Relaxed point defects in Zr5Si4 (P41212)

Each is one defect in a periodic cell, named by the atoms that it adds and removes. Nearby atoms may have rearranged, and its site needn't be the most stable one. Unless it was free, the lattice is the bulk crystal's, which may come from another functional.

Cu in place of one Zr atom (CuSi32Zr39), relaxed in r2SCAN:
72
Lattice="7.1405 7.1405 0 -7.1405 7.1405 0 0 0 13.0627" pbc="T T T"
Cu 1.358 1.358 0
Zr 1.246 8.386 0
Zr -3.599 6.075 0.455
Zr 3.566 6.065 0.456
Si 1.45 3.972 0.799
Si 1.418 11.083 0.794
Si -1.481 8.183 0.954
Si 5.569 8.158 1.011
Zr 0.034 13.3 1.545
Zr -0.005 6.099 1.6
Zr -3.604 9.682 1.631
Zr 3.537 9.696 1.654
Si -2.124 4.64 2.321
Si -2.088 11.766 2.293
Si -5.012 7.55 2.425
Si 2.124 7.518 2.461
Zr 0.003 2.508 2.761
Zr -0.02 9.66 2.787
Zr -4.84 4.854 3.244
Zr 2.317 4.825 3.258
Zr 4.633 7.149 3.724
Zr -2.517 7.153 3.722
Si -0.38 12.168 4.042
Si -0.376 4.994 4.066
Si 2.506 9.249 4.205
Si -4.626 9.252 4.186
Zr -2.541 3.579 4.87
Zr -6.104 7.15 4.905
Zr 1.031 7.127 4.92
Zr -2.531 10.726 4.86
Si -1.055 1.469 5.596
Si -1.061 8.603 5.586
Si -3.95 5.714 5.719
Si 3.2 5.711 5.726
Zr 1.06 3.562 6.049
Zr 1.052 10.718 6.046
Zr -1.26 5.88 6.531
Zr 5.89 5.89 6.531
Zr -3.578 8.2 7.014
Zr 3.577 8.192 7.017
Si -1.427 3.191 7.343
Si -1.43 10.34 7.336
Si -5.671 6.086 7.467
Si 1.463 6.08 7.476
Zr -0.014 8.172 8.142
Zr 0.009 1.037 8.158
Zr -3.562 4.599 8.193
Zr 3.585 4.609 8.203
Si 2.112 2.515 8.876
Si 2.109 9.647 8.858
Si -2.147 6.764 8.997
Si 5.027 6.76 9.021
Zr 0.013 4.623 9.341
Zr 0.008 11.773 9.339
Zr -2.287 2.3 9.819
Zr -2.315 9.458 9.805
Zr -4.633 7.143 10.302
Zr 2.52 7.12 10.276
Si 0.409 2.129 10.638
Si 0.377 9.264 10.602
Si -2.501 5.016 10.742
Si 4.626 5.053 10.769
Zr 2.542 3.537 11.432
Zr 2.555 10.677 11.408
Zr -1.042 7.135 11.462
Zr 6.159 7.174 11.518
Si 1.043 5.66 12.109
Si 1.017 12.709 12.052
Si -3.169 8.59 12.264
Si 3.943 8.559 12.268
Zr -1.065 3.542 12.608
Zr -1.076 10.707 12.607

Cu in place of one Si atom (CuSi31Zr40), relaxed in r2SCAN:
72
Lattice="7.1405 7.1405 0 -7.1405 7.1405 0 0 0 13.0627" pbc="T T T"
Zr -5.878 8.39 0
Zr 1.265 8.425 0.009
Zr -3.561 6.086 0.469
Zr 3.627 6.099 0.485
Si 1.41 3.948 0.801
Si 1.434 11.087 0.81
Si -1.454 8.201 0.94
Si 5.678 8.185 0.949
Zr 0.012 6.102 1.604
Zr 0.015 13.247 1.62
Zr -3.577 9.676 1.652
Zr 3.569 9.68 1.667
Si -2.094 4.625 2.313
Si -2.092 11.755 2.326
Si -4.994 7.515 2.457
Si 2.15 7.508 2.455
Zr 0.005 2.505 2.792
Zr 0.001 9.653 2.804
Zr -4.82 4.829 3.268
Zr 2.324 4.829 3.265
Zr 4.642 7.15 3.734
Zr -2.508 7.152 3.735
Si -0.365 5.002 4.07
Si -0.365 12.142 4.08
Si -4.614 9.246 4.207
Si 2.518 9.247 4.214
Zr -2.531 3.578 4.868
Zr -6.098 7.136 4.921
Zr 1.041 7.136 4.918
Zr -2.527 10.72 4.885
Si -1.05 1.465 5.588
Si -1.048 8.609 5.59
Si -3.939 5.712 5.724
Si 3.205 5.716 5.721
Zr 1.064 3.559 6.061
Zr 1.064 10.71 6.067
Zr -1.254 5.885 6.527
Zr -1.251 13.027 6.535
Zr -3.573 8.204 7.001
Zr 3.564 8.204 7.004
Si -1.44 3.191 7.328
Si -1.424 10.341 7.347
Si -5.672 6.091 7.478
Si 1.472 6.09 7.469
Zr -0.008 1.037 8.141
Zr -0.006 8.175 8.145
Zr -3.562 4.608 8.185
Zr 3.58 4.609 8.186
Si 2.101 2.523 8.851
Si 2.1 9.664 8.853
Si -2.137 6.77 8.993
Si 4.998 6.77 8.994
Zr -0.013 4.605 9.263
Zr 0.008 11.784 9.338
Zr -2.312 9.456 9.807
Zr 4.823 9.455 9.795
Zr -4.633 7.134 10.268
Zr 2.51 7.142 10.276
Si 0.364 2.154 10.608
Si 0.383 9.289 10.61
Si -2.501 5.034 10.74
Si 4.613 5.051 10.754
Zr 2.522 3.588 11.411
Zr 2.541 10.717 11.406
Zr -0.991 7.132 11.452
Zr 6.108 7.157 11.452
Si 1.051 12.82 12.12
Cu 1.044 5.641 12.151
Si -3.19 8.574 12.248
Si 3.942 8.575 12.265
Zr -1.091 3.545 12.609
Zr -1.062 10.724 12.602

Nb in place of one Zr atom (NbSi32Zr39), relaxed in r2SCAN:
72
Lattice="7.1405 7.1405 0 -7.1405 7.1405 0 0 0 13.0627" pbc="T T T"
Nb 1.26 1.26 0
Zr 1.256 8.397 0
Zr -3.583 6.095 0.476
Zr 3.584 6.069 0.459
Si 1.42 3.914 0.804
Si 1.432 11.087 0.81
Si 5.697 8.205 0.926
Si -1.474 8.188 0.951
Zr 0.01 6.096 1.604
Zr -3.596 9.667 1.641
Zr 0.018 13.264 1.599
Zr 3.568 9.672 1.655
Si -2.106 4.624 2.322
Si -2.105 11.764 2.318
Si -5.019 7.53 2.433
Si 2.146 7.509 2.454
Zr 0.009 2.499 2.781
Zr -0.006 9.652 2.792
Zr -4.827 4.831 3.261
Zr 2.314 4.823 3.26
Zr 4.639 7.146 3.734
Zr -2.518 7.15 3.723
Si -0.373 4.997 4.071
Si -0.374 12.142 4.069
Si -4.623 9.247 4.198
Si 2.519 9.243 4.208
Zr -2.534 3.578 4.877
Zr -6.105 7.135 4.911
Zr 1.035 7.131 4.918
Zr -2.534 10.72 4.874
Si -1.05 1.467 5.595
Si -1.054 8.605 5.586
Si -3.945 5.713 5.72
Si 3.197 5.71 5.722
Zr 1.063 3.563 6.062
Zr 1.061 10.707 6.06
Zr -1.256 5.884 6.531
Zr 5.885 5.885 6.531
Zr -3.578 8.203 7.001
Zr 3.566 8.201 7.003
Si -1.428 3.196 7.342
Si -1.43 10.337 7.341
Si -5.673 6.091 7.468
Si 1.465 6.086 7.477
Zr -0.01 8.176 8.144
Zr -0.006 1.035 8.152
Zr -3.562 4.606 8.186
Zr 3.579 4.607 8.189
Si 2.106 2.518 8.864
Si 2.102 9.66 8.855
Si -2.144 6.768 8.992
Si 5.002 6.767 8.993
Zr 0.01 4.623 9.34
Zr 0.005 11.78 9.328
Zr -2.31 2.313 9.802
Zr -2.317 9.454 9.803
Zr -4.642 7.149 10.282
Zr 2.511 7.134 10.271
Si 0.39 2.121 10.63
Si 0.369 9.287 10.609
Si -2.516 5.035 10.741
Si 4.623 5.036 10.744
Zr 2.527 3.544 11.422
Zr 2.532 10.709 11.408
Zr -1.044 7.15 11.459
Zr 6.123 7.158 11.464
Si 1.047 5.666 12.112
Si 1.064 12.838 12.137
Si -3.226 8.561 12.259
Si 3.946 8.573 12.253
Zr -1.045 3.557 12.587
Zr -1.071 10.725 12.604

Nb in place of one Si atom (NbSi31Zr40), relaxed in r2SCAN:
72
Lattice="7.1405 7.1405 0 -7.1405 7.1405 0 0 0 13.0627" pbc="T T T"
Zr -5.885 8.374 0.01
Zr -3.574 6.07 0.485
Zr 3.608 6.082 0.465
Si 1.438 11.087 0.81
Si 1.403 3.887 0.858
Si -1.453 8.207 0.962
Si 5.671 8.165 0.969
Zr 0.008 6.075 1.59
Zr 0.008 13.228 1.621
Zr -3.576 9.648 1.682
Zr 3.569 9.666 1.667
Si -2.107 4.61 2.332
Si -2.102 11.743 2.331
Si -5.003 7.499 2.471
Si 2.138 7.518 2.467
Zr -0.001 2.477 2.826
Zr -0.002 9.644 2.82
Zr 2.32 4.82 3.272
Zr 2.317 11.958 3.272
Zr -2.507 7.14 3.736
Zr 4.634 7.139 3.733
Si -0.365 4.994 4.078
Si -0.371 12.133 4.081
Si -4.617 9.232 4.225
Si 2.522 9.237 4.217
Zr -2.531 3.576 4.87
Zr -6.104 7.125 4.929
Zr 1.031 7.131 4.916
Zr -2.535 10.717 4.883
Si -1.052 1.462 5.579
Si -1.053 8.608 5.588
Si -3.939 5.708 5.724
Si 3.206 5.717 5.72
Zr 1.068 3.561 6.063
Zr 1.064 10.707 6.07
Zr -1.259 5.893 6.527
Zr -1.252 13.027 6.532
Zr -3.58 8.207 6.99
Zr 3.562 8.207 7.004
Si -1.443 3.194 7.322
Si -1.43 10.341 7.347
Si 1.479 6.105 7.441
Si -5.674 6.09 7.471
Zr -0.002 1.041 8.138
Zr -0.007 8.179 8.145
Zr -3.559 4.624 8.189
Zr 3.578 4.618 8.188
Si 2.101 2.524 8.839
Si 2.083 9.698 8.827
Si -2.159 6.788 8.978
Si 5.024 6.761 8.986
Zr -0.015 4.629 9.241
Zr 0.009 11.802 9.336
Zr -2.316 2.319 9.787
Zr -2.316 9.47 9.815
Zr 2.547 7.207 10.208
Zr -4.639 7.135 10.275
Si 0.357 2.156 10.599
Si 0.377 9.332 10.595
Si -2.492 5.032 10.728
Si 4.619 5.058 10.758
Zr 2.535 3.553 11.419
Zr -1.032 7.167 11.446
Zr 6.111 7.164 11.45
Zr 2.547 10.72 11.399
Nb 1.009 5.631 11.992
Si 1.047 12.815 12.12
Si -3.195 8.567 12.274
Si 3.962 8.597 12.262
Zr -1.071 10.721 12.609
Zr -1.133 3.525 12.659
Zr 1.26 8.412 13.043

Pt in place of one Zr atom (PtSi32Zr39), relaxed in r2SCAN:
72
Lattice="7.1405 7.1405 0 -7.1405 7.1405 0 0 0 13.0627" pbc="T T T"
Zr 1.244 8.384 0.001
Zr -3.6 6.078 0.447
Zr 3.569 6.056 0.454
Si 1.456 3.943 0.792
Si 1.418 11.085 0.79
Si 5.556 8.149 1.029
Si -1.482 8.178 0.957
Zr 0.037 13.302 1.539
Zr -0.004 6.09 1.598
Zr -3.559 9.699 1.664
Zr 3.537 9.696 1.659
Si -2.125 4.64 2.319
Si -2.081 11.79 2.305
Si -5.02 7.57 2.401
Si 2.122 7.519 2.463
Zr 0.002 2.506 2.762
Zr -0.018 9.661 2.787
Zr -4.836 4.862 3.237
Zr 2.32 4.825 3.255
Zr -2.522 7.159 3.708
Zr 4.639 7.159 3.727
Si -0.372 12.169 4.045
Si -0.374 4.992 4.067
Si -4.625 9.256 4.183
Si 2.507 9.25 4.206
Zr -2.539 3.58 4.871
Zr 1.032 7.126 4.922
Zr -6.104 7.154 4.895
Zr -2.526 10.73 4.858
Si -1.05 1.472 5.606
Si -1.059 8.604 5.587
Si -3.948 5.717 5.716
Si 3.201 5.713 5.728
Zr 1.057 10.721 6.047
Zr 1.063 3.564 6.051
Zr -1.258 5.882 6.533
Zr -1.245 13.035 6.533
Zr -3.576 8.202 7.014
Zr 3.582 8.196 7.018
Si -1.422 3.191 7.349
Si -1.426 10.341 7.338
Si -5.667 6.089 7.459
Si 1.465 6.08 7.478
Zr -0.013 8.171 8.144
Zr 0.015 1.036 8.17
Zr -3.559 4.6 8.194
Zr 3.591 4.613 8.207
Si 2.118 2.514 8.883
Si 2.112 9.646 8.86
Si -2.147 6.765 8.998
Si 5.03 6.767 9.02
Zr 0.02 11.779 9.338
Zr 0.02 4.617 9.357
Zr -2.277 2.303 9.829
Zr -2.314 9.459 9.811
Zr -4.632 7.141 10.302
Zr 2.522 7.121 10.279
Si 0.379 9.262 10.602
Si 0.433 2.118 10.664
Si -2.498 5.014 10.747
Si 4.651 5.059 10.76
Zr 2.561 3.579 11.401
Zr 2.557 10.677 11.407
Zr -1.049 7.135 11.468
Zr 6.162 7.177 11.527
Si 1.011 12.698 12.037
Si 1.039 5.657 12.109
Si -3.196 8.595 12.272
Si 3.945 8.557 12.275
Zr -1.06 3.537 12.619
Zr -1.083 10.709 12.612
Pt -5.739 8.529 13.061

Pt in place of one Si atom (PtSi31Zr40), relaxed in r2SCAN:
72
Lattice="7.1405 7.1405 0 -7.1405 7.1405 0 0 0 13.0627" pbc="T T T"
Zr -5.883 8.376 0.002
Zr 1.261 8.426 0.006
Zr -3.573 6.085 0.472
Zr 3.621 6.122 0.504
Si 1.395 3.905 0.844
Si 1.428 11.082 0.81
Si -1.454 8.193 0.938
Si 5.67 8.173 0.956
Zr 0.022 6.092 1.608
Zr 0.01 13.24 1.619
Zr -3.581 9.661 1.656
Zr 3.565 9.675 1.669
Si -2.095 4.622 2.309
Si -2.091 11.744 2.323
Si -4.999 7.509 2.461
Si 2.143 7.513 2.469
Zr -0.005 2.492 2.802
Zr -0.007 9.647 2.808
Zr -4.822 4.825 3.267
Zr 2.323 4.827 3.273
Zr 4.641 7.145 3.732
Zr -2.513 7.153 3.733
Si -0.362 4.995 4.079
Si -0.368 12.138 4.078
Si -4.617 9.24 4.211
Si 2.515 9.247 4.219
Zr -2.532 3.577 4.865
Zr -6.102 7.133 4.921
Zr 1.038 7.136 4.927
Zr -2.531 10.721 4.883
Si -1.051 1.466 5.584
Si -1.051 8.613 5.586
Si -3.94 5.712 5.721
Si 3.204 5.718 5.723
Zr 1.069 3.558 6.067
Zr 1.064 10.713 6.066
Zr -1.257 5.888 6.526
Zr -1.25 13.027 6.531
Zr -3.578 8.208 6.991
Zr 3.564 8.207 7
Si -1.44 3.195 7.327
Si -1.427 10.341 7.341
Si -5.67 6.096 7.476
Si 1.467 6.09 7.475
Zr -0.008 1.041 8.134
Zr -0.01 8.183 8.141
Zr -3.563 4.611 8.179
Zr 3.581 4.611 8.181
Si 2.094 9.676 8.841
Si 2.099 2.527 8.851
Si -2.147 6.773 8.981
Si 5.006 6.77 8.985
Zr -0.024 4.607 9.285
Zr 0.008 11.788 9.333
Zr -2.313 2.321 9.796
Zr -2.322 9.453 9.799
Zr -4.646 7.133 10.258
Zr 2.521 7.161 10.266
Si 0.367 2.13 10.604
Si 0.376 9.311 10.601
Si -2.528 5.04 10.734
Si 4.64 5.032 10.728
Zr 2.534 3.578 11.419
Zr -1.012 7.152 11.426
Zr 2.534 10.71 11.405
Zr 6.097 7.149 11.453
Pt 1.026 5.629 12.086
Si 1.044 12.815 12.118
Si -3.2 8.563 12.256
Si 3.949 8.584 12.265
Zr -1.102 3.521 12.599
Zr -1.081 10.718 12.61

Ag in place of one Zr atom (AgSi32Zr39), relaxed in r2SCAN:
72
Lattice="7.1405 7.1405 0 -7.1405 7.1405 0 0 0 13.0627" pbc="T T T"
Ag 1.288 1.288 0
Zr 1.25 8.39 0
Zr -3.584 6.073 0.457
Zr 3.571 6.068 0.455
Si 1.465 4.01 0.806
Si 1.422 11.084 0.797
Si 5.563 8.147 1.014
Si -1.472 8.189 0.953
Zr -0.003 6.105 1.604
Zr -3.598 9.679 1.64
Zr 0.026 13.279 1.566
Zr 3.541 9.696 1.655
Si -2.119 4.638 2.32
Si -2.091 11.762 2.299
Si -4.992 7.526 2.468
Si 2.127 7.52 2.462
Zr 0 2.51 2.773
Zr -0.017 9.659 2.791
Zr -4.837 4.846 3.251
Zr 2.32 4.826 3.264
Zr -2.506 7.149 3.73
Zr 4.635 7.147 3.723
Si -0.374 4.995 4.068
Si -0.378 12.159 4.052
Si -4.625 9.249 4.197
Si 2.51 9.247 4.207
Zr -2.539 3.58 4.867
Zr -6.106 7.145 4.916
Zr 1.032 7.128 4.92
Zr -2.532 10.724 4.863
Si -1.056 1.47 5.591
Si -1.057 8.605 5.589
Si -3.948 5.712 5.723
Si 3.201 5.712 5.727
Zr 1.059 3.563 6.051
Zr 1.055 10.715 6.051
Zr -1.259 5.881 6.531
Zr 5.889 5.889 6.531
Zr -3.578 8.199 7.012
Zr 3.574 8.196 7.012
Si -1.429 3.192 7.339
Si -1.429 10.341 7.336
Si -5.67 6.085 7.471
Si 1.465 6.084 7.474
Zr 0.004 1.035 8.147
Zr -0.013 8.173 8.143
Zr -3.561 4.602 8.195
Zr 3.583 4.609 8.199
Si 2.109 2.515 8.866
Si 2.107 9.651 8.856
Si -2.145 6.767 8.995
Si 5.019 6.762 9.01
Zr 0.009 4.634 9.333
Zr 0.006 11.776 9.339
Zr -2.295 2.303 9.812
Zr -2.315 9.46 9.799
Zr -4.63 7.141 10.29
Zr 2.519 7.123 10.272
Si 0.386 2.148 10.595
Si 0.38 9.267 10.6
Si -2.503 5.022 10.743
Si 4.622 5.049 10.764
Zr 2.539 3.542 11.422
Zr 2.556 10.681 11.408
Zr -1.036 7.137 11.459
Zr 6.139 7.167 11.496
Si 1.006 12.703 12.048
Si 1.048 5.668 12.109
Si -3.13 8.605 12.257
Si 3.943 8.563 12.266
Zr -1.067 3.556 12.606
Zr -1.073 10.711 12.608

Ag in place of one Si atom (AgSi31Zr40), relaxed in r2SCAN:
72
Lattice="7.1405 7.1405 0 -7.1405 7.1405 0 0 0 13.0627" pbc="T T T"
Zr -5.883 8.378 0.004
Zr 1.258 8.444 0.011
Zr -3.563 6.081 0.472
Zr 3.665 6.114 0.511
Si 1.432 11.088 0.81
Si 1.386 3.887 0.85
Si -1.449 8.192 0.939
Si 5.671 8.174 0.956
Zr 0.012 6.093 1.636
Zr 0.013 13.241 1.622
Zr -3.578 9.663 1.662
Zr 3.563 9.674 1.669
Si -2.099 4.617 2.315
Si -2.086 11.741 2.33
Si 2.147 7.502 2.449
Si -4.995 7.506 2.461
Zr -0.011 2.481 2.816
Zr -0.003 9.65 2.804
Zr -4.823 4.825 3.269
Zr 2.323 4.824 3.268
Zr -2.51 7.146 3.735
Zr 4.64 7.145 3.732
Si -0.368 4.99 4.08
Si -0.367 12.136 4.082
Si -4.616 9.239 4.215
Si 2.513 9.242 4.216
Zr -2.539 3.574 4.868
Zr -6.103 7.131 4.921
Zr 1.036 7.131 4.914
Zr -2.531 10.717 4.886
Si -1.051 1.464 5.583
Si -1.05 8.608 5.587
Si -3.942 5.71 5.722
Si 3.203 5.715 5.722
Zr 1.064 3.557 6.065
Zr 1.062 10.709 6.066
Zr -1.258 5.885 6.524
Zr -1.252 13.025 6.532
Zr -3.581 8.207 6.989
Zr 3.563 8.205 7.002
Si -1.449 3.187 7.319
Si -1.428 10.344 7.344
Si -5.674 6.094 7.476
Si 1.469 6.095 7.469
Zr -0.008 1.042 8.137
Zr -0.013 8.181 8.144
Zr -3.563 4.613 8.181
Zr 3.578 4.61 8.187
Si 2.091 9.684 8.836
Si 2.102 2.521 8.856
Si -2.147 6.774 8.978
Si 5.01 6.769 8.986
Zr -0.034 4.594 9.237
Zr 0.003 11.794 9.336
Zr -2.318 2.319 9.791
Zr -2.32 9.46 9.804
Zr 2.544 7.207 10.217
Zr -4.636 7.137 10.263
Si 0.362 2.154 10.609
Si 0.384 9.304 10.605
Si -2.497 5.035 10.738
Si 4.601 5.057 10.758
Zr 2.557 3.526 11.427
Zr -1.056 7.195 11.417
Zr 2.542 10.72 11.403
Zr 6.104 7.159 11.451
Ag 1.029 5.639 12.059
Si 1.049 12.821 12.119
Si -3.198 8.562 12.261
Si 3.937 8.575 12.265
Zr -1.124 3.507 12.623
Zr -1.07 10.726 12.61

Rh in place of one Zr atom (RhSi32Zr39), relaxed in r2SCAN:
72
Lattice="7.1405 7.1405 0 -7.1405 7.1405 0 0 0 13.0627" pbc="T T T"
Zr 1.249 8.389 0.001
Rh -5.777 8.491 0.001
Zr 3.58 6.057 0.45
Zr -3.584 6.076 0.457
Si 1.434 3.897 0.786
Si 1.426 11.088 0.795
Si -1.481 8.181 0.958
Si 5.618 8.175 0.991
Zr -0.001 6.09 1.597
Zr 0.029 13.287 1.559
Zr -3.565 9.693 1.657
Zr 3.551 9.691 1.659
Si -2.119 4.638 2.325
Si -2.086 11.785 2.308
Si -5.033 7.578 2.379
Si 2.133 7.515 2.459
Zr -0.002 2.508 2.782
Zr -0.013 9.661 2.787
Zr 2.319 4.821 3.249
Zr -4.833 4.859 3.239
Zr -2.525 7.161 3.704
Zr 4.643 7.158 3.728
Si -0.373 4.995 4.069
Si -0.371 12.159 4.054
Si -4.626 9.253 4.181
Si 2.512 9.25 4.205
Zr -2.537 3.581 4.875
Zr -6.105 7.15 4.89
Zr 1.035 7.127 4.92
Zr -2.529 10.726 4.862
Si -1.046 1.473 5.607
Si -1.058 8.604 5.588
Si -3.946 5.719 5.715
Si 3.201 5.712 5.724
Zr 1.065 3.564 6.052
Zr 1.061 10.719 6.052
Zr -1.255 5.883 6.533
Zr 5.893 5.892 6.533
Zr -3.575 8.204 7.013
Zr 3.579 8.201 7.013
Si -1.421 3.193 7.35
Si -1.427 10.34 7.341
Si -5.666 6.093 7.458
Si 1.464 6.081 7.478
Zr -0.011 8.175 8.145
Zr 0.011 1.034 8.175
Zr -3.558 4.602 8.19
Zr 3.587 4.61 8.204
Si 2.114 2.513 8.884
Si 2.112 9.651 8.861
Si -2.143 6.766 8.996
Si 5.02 6.769 9.011
Zr 0.019 11.782 9.337
Zr 0.022 4.613 9.361
Zr -2.28 2.306 9.826
Zr -2.317 9.458 9.816
Zr -4.63 7.138 10.283
Zr 2.522 7.126 10.279
Si 0.376 9.274 10.606
Si 0.44 2.105 10.685
Si -2.501 5.02 10.741
Si 4.646 5.053 10.757
Zr 2.555 3.573 11.408
Zr 2.552 10.691 11.407
Zr -1.048 7.138 11.468
Zr 6.148 7.169 11.507
Si 1.042 5.657 12.108
Si 1.037 12.762 12.076
Si -3.241 8.573 12.279
Si 3.948 8.565 12.27
Zr -1.063 3.553 12.609
Zr -1.082 10.72 12.616

Rh in place of one Si atom (RhSi31Zr40), relaxed in r2SCAN:
72
Lattice="7.1405 7.1405 0 -7.1405 7.1405 0 0 0 13.0627" pbc="T T T"
Zr -5.882 8.378 0.006
Zr 1.268 8.429 0.001
Zr -3.572 6.086 0.475
Zr 3.602 6.117 0.497
Si 1.399 3.917 0.848
Si 1.434 11.084 0.812
Si -1.45 8.194 0.949
Si 5.667 8.166 0.962
Zr 0.032 6.086 1.576
Zr 0.015 13.239 1.621
Zr -3.578 9.66 1.656
Zr 3.568 9.676 1.671
Si -2.09 4.624 2.31
Si -2.09 11.746 2.321
Si -4.996 7.509 2.463
Si 2.141 7.517 2.468
Zr -0.001 2.492 2.803
Zr -0.001 9.649 2.811
Zr -4.817 4.828 3.269
Zr 2.325 4.83 3.271
Zr 4.64 7.146 3.731
Zr -2.506 7.156 3.732
Si -0.359 5.003 4.07
Si -0.366 12.139 4.079
Si -4.613 9.242 4.213
Si 2.52 9.251 4.222
Zr -2.526 3.583 4.866
Zr -6.098 7.136 4.924
Zr 1.039 7.14 4.924
Zr -2.529 10.725 4.884
Si -1.049 1.468 5.583
Si -1.048 8.617 5.588
Si -3.934 5.717 5.725
Si 3.208 5.722 5.723
Zr 1.071 3.562 6.063
Zr 1.068 10.717 6.071
Zr -1.253 5.895 6.528
Zr -1.246 13.03 6.533
Zr -3.572 8.214 6.998
Zr 3.566 8.212 6.996
Si -1.435 3.199 7.328
Si -1.425 10.344 7.344
Si -5.666 6.097 7.479
Si 1.472 6.095 7.466
Zr -0.003 1.044 8.135
Zr -0.002 8.187 8.141
Zr -3.555 4.62 8.186
Zr 3.584 4.617 8.183
Si 2.1 9.68 8.846
Si 2.106 2.53 8.859
Si -2.14 6.781 8.994
Si 5.005 6.773 8.99
Zr -0.015 4.62 9.286
Zr 0.011 11.79 9.336
Zr -2.31 2.323 9.799
Zr -2.316 9.46 9.806
Zr -4.639 7.137 10.268
Zr 2.521 7.166 10.285
Si 0.367 2.133 10.602
Si 0.38 9.315 10.603
Si -2.519 5.041 10.741
Si 4.643 5.035 10.731
Zr 2.513 3.604 11.436
Zr 2.541 10.712 11.41
Zr -0.963 7.121 11.456
Zr 6.102 7.15 11.457
Rh 0.991 5.566 12.013
Si 1.049 12.816 12.121
Si -3.188 8.571 12.251
Si 3.956 8.587 12.268
Zr -1.104 3.516 12.611
Zr -1.076 10.72 12.615

Ge in place of one Zr atom (GeSi32Zr39), relaxed in r2SCAN:
72
Lattice="7.1405 7.1405 0 -7.1405 7.1405 0 0 0 13.0627" pbc="T T T"
Zr 1.237 8.404 0.008
Zr -3.533 6.019 0.441
Zr 3.554 6.069 0.464
Si 1.417 4.028 0.825
Si 1.421 11.103 0.795
Si -1.488 8.189 0.96
Si 5.525 8.173 1.071
Zr 0.045 13.334 1.522
Zr -0.013 6.126 1.618
Zr -3.65 9.679 1.595
Zr 3.52 9.716 1.666
Si -2.113 4.637 2.343
Si -2.094 11.764 2.288
Si -4.967 7.526 2.485
Si 2.114 7.534 2.471
Zr -0.038 2.549 2.809
Zr -0.022 9.671 2.787
Zr -4.839 4.863 3.249
Zr 2.315 4.832 3.267
Zr 4.619 7.149 3.734
Zr -2.511 7.158 3.724
Si -0.383 12.183 4.028
Si -0.378 5.013 4.081
Si -4.625 9.262 4.198
Si 2.507 9.258 4.215
Zr -2.543 3.59 4.883
Zr 1.035 7.14 4.934
Zr -6.106 7.159 4.914
Zr -2.528 10.735 4.854
Si -1.057 1.48 5.597
Si -1.059 8.615 5.586
Si -3.947 5.726 5.728
Si 3.204 5.717 5.735
Zr 1.061 3.576 6.05
Zr 1.048 10.728 6.048
Zr -1.254 5.891 6.535
Zr 5.893 5.899 6.535
Zr -3.568 8.208 7.016
Zr 3.581 8.198 7.023
Si -1.423 3.198 7.346
Si -1.43 10.351 7.336
Si -5.668 6.088 7.471
Si 1.471 6.089 7.478
Zr -0.001 8.185 8.135
Zr 0.012 1.042 8.158
Zr -3.555 4.607 8.191
Zr 3.586 4.618 8.219
Si 2.117 2.519 8.876
Si 2.118 9.654 8.864
Si -2.121 6.77 8.983
Si 5.033 6.763 9.037
Zr 0.013 4.653 9.336
Zr 0.005 11.78 9.345
Zr -2.285 2.304 9.827
Zr -2.319 9.462 9.804
Zr -4.596 7.103 10.228
Zr 2.523 7.128 10.289
Si 0.365 2.189 10.58
Si 0.385 9.271 10.598
Si -2.498 5.027 10.735
Si 4.612 5.055 10.787
Zr -1.018 7.133 11.448
Zr 2.573 10.668 11.412
Zr 2.52 3.493 11.478
Zr 6.179 7.194 11.548
Si 1.023 12.67 11.995
Si 1.047 5.67 12.124
Si -3.102 8.569 12.227
Si 3.944 8.562 12.289
Zr -1.114 3.599 12.633
Zr -1.082 10.72 12.617
Ge -5.586 8.077 12.872

Ge in place of one Si atom (GeSi31Zr40), relaxed in r2SCAN:
72
Lattice="7.1405 7.1405 0 -7.1405 7.1405 0 0 0 13.0627" pbc="T T T"
Zr -5.883 8.394 0.002
Zr 1.256 8.412 0.006
Zr -3.559 6.078 0.47
Zr 3.597 6.085 0.483
Si 1.427 3.919 0.832
Si 1.433 11.087 0.81
Si -1.462 8.192 0.946
Si 5.675 8.19 0.948
Zr 0.011 6.104 1.62
Zr 0.012 13.245 1.614
Zr -3.573 9.673 1.66
Zr 3.565 9.677 1.657
Si -2.1 4.623 2.323
Si -2.097 11.761 2.327
Si -4.995 7.512 2.46
Si 2.144 7.513 2.455
Zr -0.008 2.503 2.805
Zr -0.003 9.651 2.798
Zr -4.822 4.827 3.268
Zr 2.319 4.828 3.268
Zr -2.505 7.148 3.738
Zr 4.636 7.149 3.735
Si -0.369 4.999 4.077
Si -0.368 12.141 4.076
Si -4.617 9.244 4.214
Si 2.521 9.245 4.211
Zr -2.532 3.58 4.877
Zr -6.1 7.134 4.922
Zr 1.04 7.134 4.92
Zr -2.53 10.72 4.88
Si -1.047 1.469 5.587
Si -1.047 8.61 5.589
Si -3.939 5.714 5.725
Si 3.203 5.715 5.725
Zr 1.066 3.565 6.065
Zr 1.066 10.706 6.063
Zr -1.251 5.887 6.532
Zr -1.25 13.028 6.532
Zr -3.574 8.207 7
Zr 3.569 8.205 7.002
Si -1.429 3.198 7.337
Si -1.425 10.341 7.34
Si -5.67 6.092 7.477
Si 1.472 6.093 7.477
Zr -0.003 1.04 8.142
Zr -0.005 8.18 8.144
Zr -3.558 4.61 8.186
Zr 3.584 4.609 8.186
Si 2.109 2.521 8.858
Si 2.106 9.667 8.85
Si -2.14 6.772 8.988
Si 5.009 6.77 8.987
Zr 0.003 4.625 9.312
Zr 0.009 11.777 9.329
Zr -2.311 2.318 9.797
Zr -2.312 9.458 9.797
Zr 2.529 7.158 10.247
Zr -4.629 7.137 10.268
Si 0.375 2.144 10.608
Si 0.376 9.287 10.606
Si -2.514 5.039 10.742
Si 4.624 5.039 10.74
Zr 2.545 3.552 11.417
Zr -1.049 7.165 11.446
Zr 2.538 10.705 11.409
Zr 6.105 7.151 11.454
Ge 1.052 5.685 12.084
Si 1.054 12.816 12.12
Si -3.197 8.569 12.259
Si 3.944 8.572 12.258
Zr -1.072 3.564 12.602
Zr -1.061 10.72 12.596
